Relaxed surfaces of Sr3Ni4In4 (I-43m)

Miller indices refer to the conventional cell with roughly a = 7.8 Å. A slab's termination, or an adsorbate's site, needn't be the most stable one. Unless it was free, the lattice is the bulk crystal's, which may come from another functional.

A (110) slab (8 In, 8 Ni and 6 Sr atoms), relaxed in PBEsol:
22
Lattice="6.7976 0 0 -2.2659 6.4088 0 0 0 26.5005" pbc="T T F"
Sr 4.341 2.242 7.732
In 1.976 4.804 8.193
Ni 1.964 2.525 9.356
Sr -2.184 6.209 10.131
In 3.321 0.522 10.347
In -0.33 3.207 10.254
Ni 3.954 3.119 10.566
Ni 1.894 4.577 10.751
Ni 1.907 2.361 11.693
In 3.398 4.366 12.791
Sr 4.668 1.36 13.221
Sr 0.136 4.565 13.28
In 1.132 1.162 13.709
Ni 4.173 5.565 14.808
Ni -0.372 1.372 15.749
Ni -0.578 6.323 15.935
In 4.201 0.003 16.247
In -1.211 3.726 16.154
Sr 2.348 3.005 16.37
Ni 4.23 5.729 17.145
In -0.29 1.599 18.307
Sr -0.19 5.446 18.769

A (110) slab (8 In, 8 Ni and 6 Sr atoms), relaxed in PBEsol with the first 10 atoms held:
22
Lattice="6.7976 0 0 -2.2659 6.4088 0 0 0 25.4892" pbc="T T F"
Ni 1.516 0 11.001
In 4.043 0 11.001
Ni -0.505 1.429 11.001
Sr 2.266 3.204 11.001
In -1.348 3.812 11.001
Ni 4.026 5.694 12.239
In 0.918 1.298 13.25
Sr 4.532 1.602 13.776
Sr 0 4.807 13.776
In 3.184 4.503 14.302
In 3.256 4.604 7.749
Sr 4.466 1.474 8.121
Sr -0.099 4.702 8.121
In 0.925 1.308 8.767
Ni 4.042 5.716 9.818
Ni 1.734 2.453 15.266
Ni 3.789 3.167 16.381
Ni 1.723 4.628 16.381
In 3.237 0.604 16.719
In -0.509 3.253 16.719
Sr 4.418 6.248 16.999
Ni 1.793 2.536 17.531

A (321) slab (20 In, 20 Ni and 15 Sr atoms), relaxed in PBEsol with the first 19 atoms held:
55
Lattice="6.7976 0 0 -2.2659 16.9562 0 0 0 25.0389" pbc="T T F"
In -1.348 11.652 10.648
Ni 1.516 3.633 11.046
In 4.043 3.633 11.046
Sr 2.266 12.112 11.046
In 0.918 1.18 11.896
Sr 4.532 0.606 12.094
Sr 0 9.084 12.094
Ni -0.505 13.454 12.208
Ni 6.292 3.363 12.449
In 0.918 5.597 12.746
In 3.184 8.969 12.691
Ni -0.505 15.884 12.676
Sr 4.532 6.056 13.143
Ni 1.516 14.534 13.143
In 4.043 14.534 13.143
In 0.918 12.08 13.993
Sr 2.266 3.028 14.192
Sr 4.532 11.506 14.192
Ni 1.761 7.398 14.305
Sr -0.278 12.426 7.579
In 3.033 13.204 7.753
Sr 4.697 4.232 7.924
Ni 4.093 8.738 8.23
Ni 2.075 15.426 8.504
In 5.406 0.763 8.582
In 1.12 4.115 8.58
In 1.788 9.825 8.568
Ni 4.056 11.084 8.617
Sr 2.138 1.022 8.774
Ni -0.685 9.741 9.094
In 5.698 7.209 9.479
Sr 2.364 6.819 9.926
Sr 4.497 15.057 10.047
Ni 6.309 2.575 10.076
Ni 4.051 9.435 10.407
Ni -0.495 4.994 10.556
In 0.876 15.016 10.606
Ni -0.496 14.286 14.499
In 5.538 2.997 14.697
Ni 1.69 9.821 14.717
In 0.966 16.454 14.892
In -0.534 8.276 15.197
Ni 3.766 8.496 15.18
Sr -2.252 16.872 15.595
Ni 4.076 1.482 16.191
In 3.261 6.167 16.287
Ni 1.702 8.227 16.495
Sr 2.117 13.786 16.517
Ni 4.06 3.793 16.622
In -1.26 13.551 16.749
Sr -0.038 5.424 16.917
In 3.141 10.313 16.927
Ni 6.155 2.513 17.027
In 1.938 2.432 17.377
Sr -0.158 10.443 17.531

A (211) slab (16 In, 16 Ni and 12 Sr atoms), relaxed in PBEsol with the first 18 atoms held:
44
Lattice="6.7976 0 0 0 11.1005 0 0 0 27.6102" pbc="T T F"
In 5.45 2.249 11.595
In 5.45 8.851 11.595
Ni 4.026 0 11.726
Sr 2.266 2.775 11.899
Sr 2.266 8.325 11.899
Ni 6.292 4.313 12.787
Ni 6.292 6.788 12.787
Sr 0 0 13.501
Ni 1.516 5.55 13.501
In 4.043 5.55 13.501
In 3.184 0 14.109
In 0.918 3.301 14.8
In 0.918 7.799 14.8
Ni 6.292 5.55 14.931
Sr 4.532 2.775 15.104
Sr 4.532 8.325 15.104
Ni 1.761 1.238 15.991
Ni 1.761 9.863 15.991
In 4.555 0 7.613
In 3.14 3.276 8.426
In 3.14 7.825 8.426
Sr 6.67 2.554 8.498
Sr 6.67 8.547 8.498
Ni 2.105 5.55 8.753
Ni 4.011 1.309 9.701
Ni 4.011 9.791 9.701
In 1.781 0 9.988
Ni 6.045 0 10.289
Sr 4.551 5.55 10.348
In 0.921 5.55 10.912
Ni 3.776 0 16.729
In 6.298 0 16.795
Sr 2.181 5.55 16.776
In 5.476 5.55 17.207
In 3.112 2.289 17.992
In 3.112 8.811 17.992
Ni 1.763 0 18.072
Sr 6.709 2.714 18.78
Sr 6.709 8.386 18.78
Ni 4.047 4.381 19.014
Ni 4.047 6.72 19.014
Ni 6.136 5.55 19.595
In 1.908 5.55 20.005
Sr 3.767 0 20.079

A (310) slab (20 In, 20 Ni and 15 Sr atoms), relaxed in PBEsol with the first 18 atoms held:
55
Lattice="7.8492 0 0 -3.9246 12.4107 0 0 0 27.3401" pbc="T T F"
Ni -3.049 11.036 11.64
In 5.515 3.488 11.723
Sr 0 9.929 12.194
In 1.59 3.958 12.664
Ni 4.8 8.821 12.747
In 2.334 7.917 13.199
Ni 3.049 10.482 13.301
Sr 0 1.241 13.435
Sr 3.925 1.241 13.435
Ni -0.875 4.411 13.569
In -1.59 6.976 13.67
Ni 0.875 6.071 14.122
In -2.334 10.934 14.205
Sr 3.925 4.964 14.676
In 1.59 11.405 15.146
Ni 0.875 3.857 15.229
In 6.259 2.953 15.682
Ni -0.875 5.518 15.783
In 5.396 1.531 7.75
In 2.741 4.39 8.172
In -1.671 5.477 8.233
Ni 0.878 6.066 8.388
Sr -0.064 11.057 8.457
Sr 3.869 11.246 8.47
Ni 3.091 1.887 8.75
Ni -0.666 7.826 8.715
In 1.799 8.38 9.137
Ni 4.878 3.55 9.239
Sr 0.146 2.798 9.474
In -2.368 8.944 10.152
Ni 4.779 1.338 10.373
In 2.241 0.478 10.686
Sr 3.808 6.169 10.796
Ni 3.069 3.018 10.858
Sr -0.031 6.262 11.034
Ni 3.061 9.381 11.084
In 2.349 11.929 11.195
Sr 3.896 8.648 15.895
Sr -0.112 8.718 16.043
Ni -0.859 11.859 16.031
In 2.315 2.063 16.179
Ni 4.794 1.128 16.512
In 1.531 5.911 16.765
Sr -3.8 12.265 17.276
Ni 0.969 11.31 17.642
In 5.562 6.357 17.705
Ni 3.081 0.598 18.113
Ni 3.101 7.113 18.305
Sr -0.129 3.583 18.411
Sr 3.745 3.8 18.608
Ni 4.941 8.661 18.585
In -1.272 10.547 18.621
In 2.523 9.616 18.721
In 5.376 0.898 19.149
Sr 0.143 7.508 19.644
